Relaxed structures: Fd-3m La2Zr2O7(110) on P-421m BaSe3(100)

2 cells of La2Zr2O7(110) on 5 of BaSe3(100), with [1-10] along [010]; the film is strained by −2.0% and −4.2% in the plane and +2.6% along its normal. The learned potential PET-MAD placed the film on the substrate, for up to three pairs of terminations. DFT then relaxed up to 6 Å on each side of the interface, with the rest of the substrate held and the rest of the film rigid, and the same atoms of each slab alone.

The interface (35 Ba, 40 La, 140 O, 105 Se and 40 Zr atoms), relaxed in r2SCAN+rVV10:
360
Lattice="0 7.3075 0 -21.143 0 0 0 0 60.48" pbc="T T F"
Se -19.036 2.006 7.023
Se -14.807 2.006 7.023
Se -10.578 2.006 7.023
Se -6.35 2.006 7.023
Se -2.121 2.006 7.023
Se -20.364 3.45 8.322
Se -16.136 3.45 8.322
Se -11.907 3.45 8.322
Se -7.679 3.45 8.322
Se -3.45 3.45 8.322
Ba -21.12 0.088 8.725
Ba -16.892 0.088 8.725
Ba -12.663 0.088 8.725
Ba -8.434 0.088 8.725
Ba -4.206 0.088 8.725
Se -19.063 4.957 9.718
Se -14.834 4.957 9.718
Se -10.606 4.957 9.718
Se -6.377 4.957 9.718
Se -2.148 4.957 9.718
Se -18.97 1.46 10.804
Se -14.741 1.46 10.804
Se -10.513 1.46 10.804
Se -6.284 1.46 10.804
Se -2.055 1.46 10.804
Ba -21.126 3.712 12.119
Ba -16.898 3.712 12.119
Ba -12.669 3.712 12.119
Ba -8.441 3.712 12.119
Ba -4.212 3.712 12.119
Se -17.648 0.042 12.201
Se -13.419 0.042 12.201
Se -9.19 0.042 12.201
Se -4.962 0.042 12.201
Se -0.733 0.042 12.201
Se -18.971 5.91 13.545
Se -14.742 5.91 13.545
Se -10.513 5.91 13.545
Se -6.285 5.91 13.545
Se -2.056 5.91 13.545
Se -19.087 2.256 14.404
Se -14.858 2.256 14.404
Se -10.63 2.256 14.404
Se -6.401 2.256 14.404
Se -2.172 2.256 14.404
Ba -16.914 0 15.801
Ba -12.686 0 15.801
Ba -8.457 0 15.801
Ba -4.229 0 15.801
Ba 0 0 15.801
Se -20.419 3.654 15.801
Se -16.19 3.654 15.801
Se -11.961 3.654 15.801
Se -7.733 3.654 15.801
Se -3.504 3.654 15.801
Se -19.087 5.051 17.199
Se -14.858 5.051 17.199
Se -10.63 5.051 17.199
Se -6.401 5.051 17.199
Se -2.172 5.051 17.199
Se -18.971 1.397 18.057
Se -14.742 1.397 18.057
Se -10.513 1.397 18.057
Se -6.285 1.397 18.057
Se -2.056 1.397 18.057
Se -17.639 0 19.455
Se -13.41 0 19.455
Se -9.182 0 19.455
Se -4.953 0 19.455
Se -0.724 0 19.455
Ba -16.914 3.654 19.455
Ba -12.686 3.654 19.455
Ba -8.457 3.654 19.455
Ba -4.229 3.654 19.455
Ba 0 3.654 19.455
Se -18.971 5.91 20.852
Se -14.742 5.91 20.852
Se -10.513 5.91 20.852
Se -6.285 5.91 20.852
Se -2.056 5.91 20.852
Se -19.087 2.256 21.711
Se -14.858 2.256 21.711
Se -10.63 2.256 21.711
Se -6.401 2.256 21.711
Se -2.172 2.256 21.711
Ba -16.914 0 23.109
Ba -12.686 0 23.109
Ba -8.457 0 23.109
Ba -4.229 0 23.109
Ba 0 0 23.109
Se -20.419 3.654 23.109
Se -16.19 3.654 23.109
Se -11.961 3.654 23.109
Se -7.733 3.654 23.109
Se -3.504 3.654 23.109
Se -19.087 5.051 24.506
Se -14.858 5.051 24.506
Se -10.63 5.051 24.506
Se -6.401 5.051 24.506
Se -2.172 5.051 24.506
Se -18.971 1.397 25.365
Se -14.742 1.397 25.365
Se -10.513 1.397 25.365
Se -6.285 1.397 25.365
Se -2.056 1.397 25.365
Se -17.602 7.255 26.649
Ba -16.863 3.616 26.702
Se -13.406 7.298 26.734
Se -9.173 7.298 26.732
Se -0.741 7.256 26.694
Se -4.931 0.036 26.786
Ba -21.132 3.615 26.756
Ba -12.668 3.615 26.787
Ba -4.259 3.633 26.801
Ba -8.428 3.621 26.888
Se -18.947 5.843 28.023
Se -14.744 5.858 28.084
Se -10.508 5.92 28.141
Se -2.075 5.923 28.136
Se -6.183 5.936 28.257
Se -18.915 2.185 28.9
Se -14.931 2.274 29.026
Se -2.331 2.226 29.184
Se -10.717 2.261 29.168
Se -6.264 2.356 29.415
Ba -21.012 0.068 29.986
Se -20.29 3.622 30.236
Ba -16.882 7.119 30.154
Ba -8.423 7.231 30.239
Se -16.426 3.702 30.29
Ba -12.885 0.051 30.417
Se -12.198 3.73 30.392
Se -7.719 3.801 30.686
Se -3.281 3.693 30.797
Ba -4.09 7.217 31.033
Se -1.379 5.036 31.396
Se -10.67 5.139 31.589
Se -19.09 5.089 31.702
Se -15.011 4.871 31.775
Se -6.604 5.25 32.195
O -12.955 0.583 32.904
O -3.01 0.528 33.304
La -11.698 2.753 33.712
La -1.359 2.769 33.722
O -13.226 4.663 33.722
O -3.017 4.653 33.771
Zr -12.092 6.353 33.934
Zr -1.769 6.293 33.968
O -0.29 0.495 34.184
O -10.626 0.512 34.264
O -0.367 4.825 34.465
O -10.733 4.897 34.544
O -19.984 2.657 35.098
O -9.283 2.68 35.181
O -19.067 6.311 35.503
O -13.009 2.576 35.616
La -14.66 4.479 35.557
O -8.373 6.337 35.646
Zr -20.031 0.754 35.716
La -4.217 0.89 35.667
O -2.497 2.591 35.659
La -4.2 4.457 35.733
Zr -9.35 0.774 35.809
O -16.267 2.689 35.784
O -5.795 2.663 35.781
Zr -19.988 4.548 35.768
O -15.915 6.327 35.77
O -5.403 6.343 35.765
O -2.421 6.423 35.832
O -12.916 6.485 35.768
La -14.727 0.897 35.88
Zr -9.301 4.568 35.855
O -10.717 0.637 37.291
O -0.169 0.622 37.254
O -18.666 1.085 37.313
O -0.14 4.71 37.328
O -8.074 1.085 37.449
O -18.66 4.246 37.364
O -10.687 4.712 37.369
O -8.052 4.27 37.487
Zr -17.309 2.671 37.58
Zr -6.728 2.663 37.633
La -17.281 6.293 37.618
Zr -12.024 6.322 37.695
La -6.681 6.333 37.677
Zr -1.477 6.321 37.716
La -12.159 2.695 37.782
La -1.614 2.666 37.792
O -15.963 1.148 38.032
O -5.366 1.167 38.041
O -13.368 4.822 38
O -2.786 4.806 38.043
O -13.346 0.533 38.077
O -2.755 0.528 38.112
O -16.003 4.158 38.114
O -5.391 4.161 38.086
La -19.959 0.85 39.654
La -9.388 0.85 39.654
Zr -14.672 0.851 39.652
Zr -4.101 0.851 39.652
O -18.152 2.667 39.654
O -13.757 2.679 39.653
O -10.76 2.68 39.654
O -7.581 2.667 39.654
O -3.185 2.679 39.653
O -0.188 2.68 39.654
La -19.959 4.504 39.654
Zr -14.674 4.503 39.654
La -9.388 4.504 39.654
Zr -4.103 4.503 39.654
O -18.587 6.329 39.655
O -15.588 6.329 39.656
O -11.196 6.337 39.654
O -8.015 6.329 39.655
O -5.016 6.329 39.656
O -0.625 6.337 39.654
O -13.374 0.549 41.281
O -2.802 0.549 41.281
O -15.973 1.153 41.279
O -5.401 1.153 41.279
O -15.966 4.201 41.285
O -5.395 4.201 41.285
O -13.378 4.807 41.28
O -2.806 4.807 41.28
Zr -17.315 2.678 41.609
La -12.031 2.678 41.608
Zr -6.744 2.678 41.609
La -1.46 2.678 41.608
La -17.315 6.333 41.609
Zr -12.032 6.331 41.608
La -6.744 6.333 41.609
Zr -1.46 6.331 41.608
O -10.681 0.545 41.936
O -0.109 0.545 41.936
O -18.664 1.158 41.941
O -8.092 1.158 41.941
O -18.659 4.205 41.937
O -8.087 4.205 41.937
O -10.688 4.806 41.938
O -0.116 4.806 41.938
Zr -19.96 0.85 43.564
Zr -9.389 0.85 43.564
La -14.674 0.85 43.564
La -4.102 0.85 43.564
O -20.874 2.675 43.566
O -16.482 2.684 43.564
O -13.301 2.675 43.565
O -10.302 2.675 43.566
O -5.911 2.684 43.564
O -2.73 2.675 43.565
Zr -19.958 4.505 43.562
La -14.674 4.504 43.565
Zr -9.386 4.505 43.562
La -4.102 4.504 43.565
O -19.042 6.333 43.563
O -16.046 6.333 43.565
O -12.867 6.32 43.565
O -8.471 6.333 43.563
O -5.474 6.333 43.565
O -2.295 6.32 43.565
O -10.681 0.547 45.195
O -0.109 0.547 45.195
O -18.664 1.153 45.19
O -8.092 1.153 45.19
O -18.66 4.203 45.192
O -8.088 4.203 45.192
O -10.687 4.807 45.189
O -0.115 4.807 45.189
Zr -17.317 2.678 45.518
La -12.029 2.679 45.519
Zr -6.746 2.678 45.518
La -1.458 2.679 45.519
La -17.317 6.332 45.519
Zr -12.029 6.332 45.519
La -6.746 6.332 45.519
Zr -1.458 6.332 45.519
O -13.373 0.551 45.847
O -2.801 0.551 45.847
O -15.974 1.152 45.848
O -5.402 1.152 45.848
O -15.966 4.199 45.846
O -5.395 4.199 45.846
O -13.378 4.812 45.851
O -2.807 4.812 45.851
La -19.959 0.85 47.475
La -9.388 0.85 47.475
Zr -14.672 0.851 47.472
Zr -4.101 0.851 47.472
O -18.152 2.667 47.475
O -13.757 2.679 47.474
O -10.76 2.68 47.475
O -7.581 2.667 47.475
O -3.185 2.679 47.474
O -0.188 2.68 47.475
La -19.959 4.504 47.474
Zr -14.674 4.503 47.474
La -9.388 4.504 47.474
Zr -4.103 4.503 47.474
O -18.587 6.329 47.475
O -15.588 6.329 47.476
O -11.196 6.337 47.474
O -8.015 6.329 47.475
O -5.016 6.329 47.476
O -0.625 6.337 47.474
O -13.352 0.539 49.056
O -2.78 0.539 49.056
O -15.965 1.181 49.051
O -5.394 1.181 49.051
O -15.965 4.174 49.056
O -5.394 4.174 49.056
O -13.353 4.816 49.06
O -2.781 4.816 49.06
La -12.19 2.677 49.305
La -1.619 2.677 49.305
Zr -12.05 6.332 49.387
Zr -1.479 6.332 49.387
Zr -17.292 2.675 49.536
Zr -6.721 2.675 49.536
La -17.259 6.332 49.499
La -6.687 6.332 49.499
O -18.654 4.248 49.744
O -8.082 4.248 49.744
O -10.727 0.618 49.823
O -0.155 0.618 49.823
O -18.652 1.104 49.753
O -8.08 1.104 49.753
O -10.725 4.739 49.817
O -0.153 4.739 49.817
Zr -19.992 0.762 51.345
Zr -9.42 0.762 51.345
Zr -19.988 4.59 51.339
Zr -9.417 4.59 51.339
O -15.912 6.33 51.343
O -12.93 6.331 51.299
O -5.341 6.33 51.343
O -2.359 6.331 51.299
O -16.285 2.676 51.365
O -13.001 2.674 51.426
O -5.713 2.676 51.365
O -2.43 2.674 51.426
La -14.715 0.894 51.472
La -4.144 0.894 51.472
La -14.711 4.46 51.458
La -4.139 4.46 51.458
O -18.995 6.33 51.536
O -8.424 6.33 51.536
O -19.994 2.678 51.953
O -9.423 2.678 51.953
O -10.739 0.467 52.873
O -0.167 0.467 52.873
O -10.739 4.886 52.865
O -0.168 4.886 52.865
Zr -12.259 6.331 53.139
Zr -1.687 6.331 53.139
La -11.854 2.684 53.329
La -1.283 2.684 53.329
O -13.369 0.705 53.514
O -2.797 0.705 53.514
O -13.363 4.641 53.511
O -2.792 4.641 53.511

The strained slab of Fd-3m La2Zr2O7(110) alone (40 La, 140 O and 40 Zr atoms), relaxed in r2SCAN+rVV10:
220
Lattice="0 7.3075 0 -21.143 0 0 0 0 33.6" pbc="T T F"
O -13.332 0.645 6.842
O -2.761 0.645 6.842
O -13.33 4.579 6.843
O -2.759 4.579 6.843
La -11.831 2.615 7.035
La -1.26 2.615 7.035
Zr -12.231 6.267 7.211
Zr -1.659 6.267 7.211
O -10.71 0.408 7.483
O -0.139 0.408 7.483
O -10.712 4.816 7.488
O -0.14 4.816 7.488
O -19.974 2.612 8.397
O -9.402 2.612 8.397
O -18.981 6.265 8.818
O -8.41 6.265 8.818
La -14.685 0.824 8.886
La -4.113 0.824 8.886
O -13.011 2.612 8.939
O -2.439 2.612 8.939
La -14.684 4.402 8.893
La -4.112 4.402 8.893
Zr -19.958 0.702 9.012
Zr -9.387 0.702 9.012
O -16.267 2.613 8.997
O -5.695 2.613 8.997
Zr -19.958 4.521 9.015
Zr -9.386 4.521 9.015
O -15.898 6.266 9.003
O -5.326 6.266 9.003
O -12.9 6.268 9.052
O -2.329 6.268 9.052
O -10.706 0.563 10.529
O -0.134 0.563 10.529
O -10.705 4.664 10.532
O -0.134 4.664 10.532
O -18.629 1.034 10.611
O -8.057 1.034 10.611
O -18.631 4.188 10.616
O -8.059 4.188 10.616
Zr -17.265 2.611 10.827
Zr -6.694 2.611 10.827
La -17.237 6.266 10.868
La -6.665 6.266 10.868
Zr -12.022 6.268 10.974
Zr -1.451 6.268 10.974
La -12.152 2.613 11.053
La -1.58 2.613 11.053
O -13.327 0.472 11.299
O -2.756 0.472 11.299
O -15.941 1.11 11.302
O -5.369 1.11 11.302
O -15.943 4.114 11.302
O -5.371 4.114 11.302
O -13.328 4.755 11.297
O -2.757 4.755 11.297
La -19.933 0.786 12.89
Zr -14.645 0.787 12.888
La -9.361 0.786 12.89
Zr -4.074 0.787 12.888
O -18.126 2.602 12.89
O -13.73 2.615 12.889
O -10.733 2.615 12.89
O -7.554 2.602 12.89
O -3.158 2.615 12.889
O -0.162 2.615 12.89
La -19.933 4.44 12.889
Zr -14.647 4.439 12.89
La -9.361 4.44 12.889
Zr -4.076 4.439 12.89
O -18.56 6.265 12.891
O -15.561 6.265 12.892
O -11.17 6.273 12.89
O -7.989 6.265 12.891
O -4.989 6.265 12.892
O -0.598 6.273 12.89
O -13.347 0.485 14.517
O -2.776 0.485 14.517
O -15.946 1.089 14.514
O -5.374 1.089 14.514
O -15.94 4.137 14.521
O -5.368 4.137 14.521
O -13.351 4.743 14.516
O -2.78 4.743 14.516
Zr -17.288 2.614 14.845
La -12.005 2.614 14.844
Zr -6.717 2.614 14.845
La -1.433 2.614 14.844
La -17.288 6.269 14.845
Zr -12.005 6.267 14.844
La -6.717 6.269 14.845
Zr -1.433 6.267 14.844
O -10.654 0.481 15.171
O -0.082 0.481 15.171
O -18.637 1.094 15.177
O -8.066 1.094 15.177
O -18.632 4.141 15.172
O -8.06 4.141 15.172
O -10.661 4.742 15.174
O -0.089 4.742 15.174
Zr -19.933 0.785 16.8
La -14.647 0.786 16.8
Zr -9.362 0.785 16.8
La -4.075 0.786 16.8
O -20.847 2.611 16.802
O -16.455 2.619 16.8
O -13.274 2.611 16.801
O -10.275 2.611 16.802
O -5.884 2.619 16.8
O -2.703 2.611 16.801
Zr -19.931 4.441 16.798
La -14.647 4.44 16.8
Zr -9.359 4.441 16.798
La -4.075 4.44 16.8
O -19.016 6.269 16.799
O -16.019 6.269 16.8
O -12.84 6.256 16.801
O -8.444 6.269 16.799
O -5.447 6.269 16.8
O -2.268 6.256 16.801
O -10.654 0.483 18.431
O -0.083 0.483 18.431
O -18.637 1.089 18.426
O -8.065 1.089 18.426
O -18.633 4.139 18.427
O -8.061 4.139 18.427
O -10.66 4.743 18.425
O -0.089 4.743 18.425
Zr -17.291 2.614 18.754
La -12.003 2.615 18.755
Zr -6.719 2.614 18.754
La -1.431 2.615 18.755
La -17.29 6.268 18.755
Zr -12.003 6.267 18.755
La -6.719 6.268 18.755
Zr -1.431 6.267 18.755
O -13.346 0.487 19.083
O -2.775 0.487 19.083
O -15.947 1.088 19.084
O -5.375 1.088 19.084
O -15.94 4.135 19.082
O -5.368 4.135 19.082
O -13.351 4.748 19.087
O -2.78 4.748 19.087
La -19.933 0.786 20.711
Zr -14.645 0.787 20.708
La -9.361 0.786 20.711
Zr -4.074 0.787 20.708
O -18.126 2.602 20.711
O -13.73 2.615 20.71
O -10.733 2.615 20.711
O -7.554 2.602 20.711
O -3.158 2.615 20.71
O -0.162 2.615 20.711
La -19.933 4.44 20.71
Zr -14.647 4.439 20.71
La -9.361 4.44 20.71
Zr -4.076 4.439 20.71
O -18.56 6.265 20.711
O -15.561 6.265 20.712
O -11.17 6.273 20.71
O -7.989 6.265 20.711
O -4.989 6.265 20.712
O -0.598 6.273 20.71
O -13.325 0.475 22.292
O -2.754 0.475 22.292
O -15.938 1.117 22.287
O -5.367 1.117 22.287
O -15.938 4.11 22.291
O -5.367 4.11 22.291
O -13.326 4.752 22.296
O -2.754 4.752 22.296
La -12.164 2.613 22.541
La -1.592 2.613 22.541
Zr -12.023 6.268 22.623
Zr -1.452 6.268 22.623
La -17.232 6.268 22.735
La -6.661 6.268 22.735
Zr -17.265 2.611 22.772
Zr -6.694 2.611 22.772
O -18.625 1.04 22.989
O -8.054 1.04 22.989
O -18.627 4.184 22.98
O -8.056 4.184 22.98
O -10.7 0.553 23.059
O -0.129 0.553 23.059
O -10.698 4.675 23.053
O -0.126 4.675 23.053
O -12.903 6.267 24.535
O -2.332 6.267 24.535
Zr -19.965 0.698 24.581
Zr -9.393 0.698 24.581
O -16.258 2.612 24.601
O -5.686 2.612 24.601
Zr -19.962 4.526 24.575
Zr -9.39 4.526 24.575
O -15.886 6.266 24.578
O -5.314 6.266 24.578
La -14.688 0.83 24.708
La -4.117 0.83 24.708
O -12.975 2.61 24.662
O -2.403 2.61 24.662
La -14.684 4.396 24.694
La -4.112 4.396 24.694
O -18.969 6.265 24.772
O -8.397 6.265 24.772
O -19.968 2.614 25.189
O -9.396 2.614 25.189
O -10.712 0.402 26.109
O -0.141 0.402 26.109
O -10.713 4.821 26.101
O -0.141 4.821 26.101
Zr -12.232 6.267 26.375
Zr -1.66 6.267 26.375
La -11.827 2.62 26.565
La -1.256 2.62 26.565
O -13.342 0.641 26.75
O -2.771 0.641 26.75
O -13.336 4.577 26.747
O -2.765 4.577 26.747
